Relaxed surfaces of Ti3Ru2W5 (P4/mmm)

Miller indices refer to the conventional cell with roughly a = 3.1 Å, c = 15.6 Å. A slab's termination, or an adsorbate's site, needn't be the most stable one. Unless it was free, the lattice is the bulk crystal's, which may come from another functional.

A (001) slab (4 Ru, 6 Ti and 10 W atoms), relaxed in r2SCAN with the first 10 atoms held:
20
Lattice="3.1261 0 0 0 6.2523 0 0 0 30.4397" pbc="T T F"
Ti 0 0 11.924
Ti 0 3.126 11.924
W 1.563 1.563 13.575
W 1.563 4.689 13.575
W 0 0 15.128
W 0 3.126 15.128
W 1.563 1.563 16.74
W 1.563 4.689 16.74
W 0 0 18.352
W 0 3.126 18.352
Ru 1.563 4.689 7.648
Ti 0 3.184 8.883
Ti 0 6.194 8.883
Ru 1.563 1.563 10.366
Ru 1.563 4.689 10.438
W 1.563 1.563 19.902
W 1.563 4.689 19.907
Ti 0 0.039 21.573
Ti 0 3.087 21.573
Ru 1.563 1.563 22.773

A (001) slab (2 Ru, 3 Ti and 5 W atoms), relaxed in r2SCAN with the first 4 atoms held:
10
Lattice="3.1261 0 0 0 3.1261 0 0 0 28.9256" pbc="T T F"
Ti 0 0 11.924
W 1.563 1.563 13.575
W 0 0 15.128
W 1.563 1.563 16.74
Ru 1.563 1.563 7.601
Ti 0 0 8.853
Ru 1.563 1.563 10.48
W 0 0 18.355
W 1.563 1.563 19.944
Ti 0 0 21.477

A (110) slab (10 Ru, 15 Ti and 25 W atoms), relaxed in r2SCAN:
50
Lattice="4.421 0 0 0 15.6997 0 0 0 23.5821" pbc="T T F"
Ti 2.211 3.068 7.435
W 0 4.773 7.397
W 2.211 6.265 7.391
W 0 7.85 7.378
W 2.211 9.435 7.391
W 0 10.927 7.397
Ti 2.211 12.632 7.435
Ti 2.211 0 7.497
Ru 0 1.57 7.585
Ru 0 14.13 7.585
W 2.211 7.85 9.543
Ti 0 0 9.609
Ru 2.211 1.534 9.618
Ti 0 3.047 9.582
W 2.211 4.695 9.568
W 0 6.245 9.557
W 0 9.455 9.557
W 2.211 11.004 9.568
Ti 0 12.652 9.582
Ru 2.211 14.166 9.618
Ti 2.211 0 11.791
Ru 0 1.535 11.791
Ti 2.211 3.052 11.791
W 0 4.7 11.791
W 2.211 6.251 11.791
W 0 7.85 11.791
W 2.211 9.448 11.791
W 0 11 11.791
Ti 2.211 12.647 11.791
Ru 0 14.164 11.791
Ti 0 0 13.973
Ru 2.211 1.534 13.964
Ti 0 3.047 14
W 2.211 4.695 14.014
W 0 6.245 14.025
W 2.211 7.85 14.039
W 0 9.455 14.025
W 2.211 11.004 14.014
Ti 0 12.652 14
Ru 2.211 14.166 13.964
Ru 0 1.57 15.997
Ru 0 14.13 15.997
Ti 2.211 0 16.085
Ti 2.211 3.068 16.147
Ti 2.211 12.632 16.147
W 0 4.773 16.185
W 2.211 6.265 16.191
W 0 7.85 16.204
W 2.211 9.435 16.191
W 0 10.927 16.185

A (105) slab (10 Ru, 15 Ti and 25 W atoms), relaxed in r2SCAN:
50
Lattice="3.1261 0 0 0 22.154 0 0 0 23.7506" pbc="T T F"
Ti 0 2.089 7.446
W 1.563 4.459 7.441
W 1.563 8.912 7.423
W 1.563 13.32 7.44
W 0 6.668 7.459
W 0 11.2 7.49
Ti 0 15.585 7.551
Ti 0 19.897 7.576
Ru 1.563 17.769 7.715
Ru 1.563 22.074 7.659
W 0 4.421 9.61
W 1.563 6.67 9.609
W 0 8.935 9.623
W 1.563 11.146 9.621
W 1.563 2.22 9.665
Ti 0 13.405 9.7
Ru 1.563 15.527 9.694
Ti 0 17.721 9.701
Ru 1.563 19.911 9.729
Ti 0 22.086 9.656
W 1.563 8.909 11.827
W 1.563 0.011 11.924
W 0 2.214 11.876
W 1.563 4.46 11.875
W 0 6.706 11.874
Ti 0 11.19 11.888
Ru 1.563 13.371 11.866
Ti 0 15.537 11.875
Ru 1.563 17.704 11.885
Ti 0 19.884 11.863
Ru 1.563 11.163 14.021
Ti 0 13.353 14.05
W 1.563 2.251 14.141
W 0 4.499 14.14
W 1.563 6.7 14.086
Ti 0 8.988 14.095
Ru 1.563 15.548 14.057
Ti 0 17.67 14.051
W 1.563 19.928 14.13
W 0 22.14 14.128
Ru 1.563 13.305 16.035
Ru 1.563 9 16.091
Ti 0 11.177 16.175
Ti 0 15.489 16.199
W 1.563 0.008 16.327
W 0 2.253 16.291
W 1.563 4.462 16.309
Ti 0 6.831 16.305
W 1.563 17.754 16.311
W 0 19.874 16.26

A (111) slab (20 Ru, 30 Ti and 50 W atoms), relaxed in r2SCAN:
100
Lattice="4.421 0 0 0 31.7092 0 0 0 25.6846" pbc="T T F"
Ru 0 17.701 7.787
Ti 0 31.696 7.752
Ru 2.211 1.469 7.935
Ti 0 3.012 7.93
Ti 2.211 18.926 7.928
W 2.211 4.675 8.105
W 0 20.61 8.061
W 0 6.152 8.286
W 2.211 22.087 8.27
W 2.211 7.718 8.459
W 0 23.649 8.476
W 0 9.29 8.672
W 2.211 25.228 8.711
W 2.211 10.768 8.861
W 0 26.709 8.931
Ti 0 12.484 9.111
Ti 2.211 28.395 9.151
Ru 2.211 13.979 9.447
Ti 0 15.573 9.537
Ru 0 29.902 9.512
Ti 2.211 31.352 9.691
Ru 2.211 17.066 9.783
Ru 0 1.183 9.915
Ti 0 18.596 9.98
Ti 2.211 2.681 10.076
W 2.211 20.228 10.211
W 0 4.311 10.259
W 2.211 5.852 10.432
W 0 21.758 10.414
W 0 7.446 10.614
W 2.211 23.345 10.62
W 2.211 9.036 10.82
W 0 24.928 10.857
W 0 10.578 11.017
W 2.211 26.464 11.083
Ti 2.211 12.209 11.228
Ti 0 28.069 11.338
Ru 0 13.703 11.466
Ti 2.211 15.211 11.65
Ru 2.211 29.541 11.61
Ru 0 16.741 11.9
Ti 0 31.068 11.867
Ru 2.211 0.88 12.062
Ti 2.211 18.247 12.149
Ti 0 2.392 12.274
W 0 19.889 12.404
W 2.211 4.028 12.467
W 2.211 21.428 12.625
W 0 5.57 12.65
W 2.211 7.157 12.842
W 0 23.011 12.842
W 0 8.744 13.034
W 2.211 24.595 13.06
W 2.211 10.286 13.218
W 0 26.134 13.281
Ti 0 11.921 13.411
Ti 2.211 27.776 13.535
Ru 2.211 13.434 13.623
Ti 0 14.954 13.817
Ru 0 29.281 13.785
Ti 2.211 30.811 14.035
Ru 2.211 16.482 14.074
Ru 0 0.61 14.218
Ti 0 17.954 14.347
Ti 2.211 2.104 14.457
W 2.211 19.559 14.602
W 0 3.735 14.667
W 0 21.094 14.828
W 2.211 5.278 14.865
W 0 6.868 15.07
W 2.211 22.677 15.065
W 2.211 8.462 15.253
W 0 24.265 15.271
W 0 10.002 15.426
W 2.211 25.795 15.473
Ti 2.211 11.632 15.609
Ti 0 27.427 15.704
Ru 0 13.13 15.77
Ru 2.211 28.956 15.902
Ti 2.211 14.671 15.993
Ti 0 30.449 16.148
Ru 2.211 0.334 16.238
Ru 0 16.12 16.173
Ti 2.211 17.628 16.533
Ti 0 1.83 16.573
W 2.211 3.546 16.824
W 0 19.314 16.754
W 0 5.024 17.013
W 2.211 20.794 16.974
W 2.211 6.596 17.225
W 0 22.374 17.208
W 0 8.162 17.399
W 2.211 23.935 17.415
W 2.211 9.638 17.58
W 0 25.413 17.624
Ru 2.211 12.845 17.75
Ti 0 11.302 17.755
Ti 2.211 27.097 17.757
Ti 0 14.326 17.933
Ru 0 28.322 17.897

A (103) slab (8 Ru, 12 Ti and 20 W atoms), relaxed in r2SCAN:
40
Lattice="3.1261 0 0 0 18.2876 0 0 0 25.0467" pbc="T T F"
Ti 0 2.339 7.529
W 1.563 11.794 7.548
W 0 9.828 7.993
Ru 1.563 0.518 8.168
W 1.563 7.583 8.487
Ti 0 16.611 8.61
W 0 5.44 9.01
Ru 1.563 14.624 9.17
W 1.563 3.249 9.522
Ti 0 12.5 9.593
Ti 0 0.997 10.143
W 1.563 10.273 10.098
W 0 8.133 10.627
Ru 1.563 17.168 10.686
W 1.563 5.927 11.137
Ti 0 15.053 11.186
W 0 3.753 11.702
Ru 1.563 12.96 11.738
W 1.563 1.631 12.285
Ti 0 10.881 12.279
W 1.563 8.641 12.762
Ti 0 17.678 12.768
W 0 6.519 13.345
Ru 1.563 15.6 13.308
W 1.563 4.345 13.91
Ti 0 13.507 13.861
W 0 2.139 14.42
Ru 1.563 11.391 14.361
W 1.563 -0.001 14.949
Ti 0 9.275 14.904
W 1.563 7.023 15.525
Ti 0 16.059 15.454
Ru 1.563 13.935 15.876
W 0 4.832 16.036
Ti 0 11.948 16.437
W 1.563 2.688 16.56
Ru 1.563 9.753 16.879
W 0 0.444 17.053
Ti 0 7.933 17.517
W 1.563 16.765 17.498

A (112) slab (10 Ru, 15 Ti and 25 W atoms), relaxed in r2SCAN:
50
Lattice="4.421 0 0 0 16.3103 0 0 0 26.6825" pbc="T T F"
Ru 0 1.142 7.737
Ti 2.211 2.304 7.987
W 0 3.957 8.312
W 2.211 5.401 8.694
W 0 6.922 9.081
Ti 0 15.082 9.317
W 2.211 8.469 9.504
Ru 2.211 0.22 9.653
W 0 9.915 9.895
Ti 0 1.739 10.002
Ti 2.211 11.587 10.315
W 2.211 3.327 10.412
W 0 4.814 10.789
Ru 0 13.035 10.859
W 2.211 6.368 11.175
Ti 2.211 14.443 11.194
W 0 7.912 11.594
Ru 0 15.955 11.667
W 2.211 9.414 11.996
Ti 2.211 1.106 12.102
Ti 0 10.986 12.434
W 0 2.708 12.549
W 2.211 4.211 12.944
Ru 2.211 12.425 12.904
W 0 5.758 13.341
Ti 0 13.914 13.341
W 2.211 7.306 13.738
Ru 2.211 15.402 13.779
W 0 8.809 14.133
Ti 0 0.531 14.249
Ti 2.211 10.411 14.58
W 2.211 2.103 14.687
Ru 0 11.872 15.015
W 0 3.605 15.089
W 2.211 5.149 15.508
Ti 2.211 13.384 15.488
Ru 0 14.792 15.824
W 0 6.702 15.894
W 2.211 8.19 16.271
Ti 2.211 16.24 16.368
Ti 0 9.778 16.681
W 0 1.602 16.787
Ru 2.211 11.297 17.03
W 2.211 3.048 17.179
Ti 0 12.745 17.365
W 0 4.594 17.602
W 2.211 6.116 17.988
W 0 7.56 18.371
Ti 2.211 9.213 18.695
Ru 0 10.375 18.945

A (1 1 10) slab (16 Ru, 24 Ti and 40 W atoms), relaxed in r2SCAN:
80
Lattice="4.421 0 0 0 27.1131 0 0 0 23.8722" pbc="T T F"
Ti 0 1.634 7.464
W 0 4.489 7.565
W 0 7.201 7.558
W 0 9.917 7.568
W 0 12.646 7.603
W 0 15.268 7.612
Ti 0 17.966 7.688
Ti 0 23.343 7.695
Ru 0 26.172 7.72
Ru 0 20.813 7.798
W 2.211 2.742 8.674
W 2.211 5.451 8.7
W 2.211 8.175 8.671
W 2.211 10.923 8.721
W 2.211 13.617 8.699
Ti 2.211 21.59 8.749
Ti 2.211 27.002 8.663
Ti 2.211 16.331 8.805
Ru 2.211 18.893 8.826
Ru 2.211 24.26 8.787
W 0 0.928 10.006
W 0 3.63 9.97
W 0 6.391 9.981
W 0 9.135 10.016
W 0 11.838 9.999
Ti 0 19.892 10.027
Ti 0 25.274 9.98
Ti 0 14.57 10.073
Ru 0 17.202 10.059
Ru 0 22.579 10.059
Ti 2.211 23.444 11.237
W 2.211 1.814 11.258
W 2.211 4.557 11.267
W 2.211 7.298 11.304
W 2.211 10.007 11.262
Ti 2.211 12.768 11.335
Ru 2.211 15.433 11.321
Ti 2.211 18.101 11.282
Ru 2.211 20.765 11.279
W 2.211 26.219 11.298
Ti 0 21.633 12.538
W 0 2.732 12.605
W 0 5.475 12.614
W 0 8.183 12.574
Ti 0 10.958 12.635
Ru 0 13.636 12.593
Ti 0 16.301 12.59
Ru 0 18.968 12.551
W 0 24.395 12.611
W 0 27.104 12.569
Ru 2.211 11.823 13.813
Ti 2.211 14.509 13.845
Ru 2.211 17.2 13.813
Ti 2.211 19.832 13.8
W 2.211 0.897 13.891
W 2.211 3.658 13.902
W 2.211 6.361 13.866
Ti 2.211 9.128 13.892
W 2.211 22.563 13.873
W 2.211 25.266 13.856
Ru 0 15.508 15.046
Ru 0 10.142 15.085
Ti 0 12.812 15.123
Ti 0 18.07 15.067
W 0 1.837 15.173
W 0 4.547 15.198
Ti 0 7.4 15.21
W 0 20.785 15.173
W 0 23.479 15.151
W 0 26.227 15.201
Ru 2.211 13.589 16.074
Ru 2.211 8.229 16.152
Ti 2.211 11.059 16.178
Ti 2.211 16.436 16.184
W 2.211 0.087 16.314
W 2.211 2.8 16.307
W 2.211 19.134 16.261
W 2.211 21.756 16.269
W 2.211 24.485 16.305
Ti 2.211 5.655 16.408

A (215) slab (16 Ru, 24 Ti and 40 W atoms), relaxed in r2SCAN:
80
Lattice="6.9903 0 0 0 17.1856 0 0 0 23.7662" pbc="T T F"
W 3.47 5.719 7.55
W 5.525 7.321 7.522
W 0.629 9.097 7.522
W 2.715 10.818 7.537
W 4.785 12.521 7.527
Ti 6.843 14.417 7.508
Ti 1.379 3.807 7.59
Ti 4.112 0.561 7.651
Ru 2.093 16.084 7.709
Ru 6.324 2.25 7.76
W 0.73 6.276 8.618
W 2.798 7.965 8.646
W 4.892 9.7 8.619
W 6.962 11.48 8.644
W 2.065 13.17 8.642
Ti 1.337 1.089 8.741
Ti 5.616 4.47 8.72
Ti 4.152 14.961 8.699
Ru 3.445 2.8 8.761
Ru 6.201 16.601 8.76
W 4.93 6.846 9.943
W 2.112 10.312 9.943
W 4.187 12.057 9.943
Ru 3.494 0.046 10.011
Ti 5.615 1.737 10.014
Ru 0.73 3.42 10.008
Ti 2.832 5.084 9.959
W 0.023 8.545 9.952
W 6.276 13.758 9.961
Ti 1.385 15.537 9.965
Ti 2.793 2.285 11.223
Ru 4.916 3.965 11.241
Ti 0.029 5.627 11.246
W 2.117 7.42 11.212
W 4.207 9.123 11.234
W 6.298 10.871 11.211
W 1.392 12.622 11.214
Ti 5.578 16.111 11.227
Ru 0.697 0.599 11.256
W 3.48 14.32 11.25
Ru 4.87 1.153 12.525
Ti 0.003 2.833 12.543
Ru 2.099 4.519 12.51
Ti 4.209 6.193 12.539
W 6.307 7.983 12.516
W 5.58 13.181 12.532
Ti 2.767 16.677 12.52
W 1.404 9.681 12.552
W 3.489 11.433 12.556
W 0.68 14.884 12.554
Ti 6.955 0.034 13.807
Ru 2.066 1.698 13.759
Ti 4.172 3.381 13.752
Ru 6.292 5.072 13.755
Ti 1.411 6.766 13.801
W 3.511 8.545 13.805
W 5.599 10.247 13.823
W 0.684 11.991 13.823
W 2.773 13.759 13.815
W 4.856 15.458 13.824
Ti 4.171 0.648 15.047
Ru 6.342 2.318 15.006
Ti 1.459 4.029 15.025
Ru 3.586 5.702 15.006
Ti 5.634 7.342 15.067
W 0.731 9.133 15.124
W 2.825 10.823 15.122
W 4.895 12.603 15.148
W 6.988 14.339 15.12
W 2.066 16.028 15.148
Ru 3.462 2.868 16.007
Ti 5.674 4.557 16.116
Ru 0.704 6.22 16.057
Ti 1.417 1.311 16.176
W 5.002 9.783 16.239
W 0.081 11.485 16.229
W 2.167 13.206 16.244
W 4.261 14.983 16.244
W 6.316 16.585 16.217
Ti 2.944 7.886 16.258
